Relaxed crystal structures

Sr2NiSbO6 (I4/m), relaxed in r2SCAN+U:
{"group": "I4/m", "cell": {"a": 5.434, "c": 8.235}, "sites": [["Sr", "4d", 0, 0.5, 0.25], ["Ni", "2a", 0, 0, 0], ["Sb", "2b", 0, 0, 0.5], ["O", "4e", 0, 0, 0.2621], ["O", "8h", 0.2905, 0.1995, 0]]}

Sr2NiRhO6 (C2/m), relaxed in r2SCAN+U:
{"group": "C2/m", "cell": {"a": 9.412, "b": 5.435, "c": 4.976, "beta": 94.94}, "sites": [["Sr", "4i", 0.3373, 0, 0.2077], ["Ni", "2a", 0, 0, 0], ["Rh", "2c", 0, 0, 0.5], ["O", "4i", 0.1567, 0, 0.7935], ["O", "8j", 0.08, 0.2353, 0.2463]]}
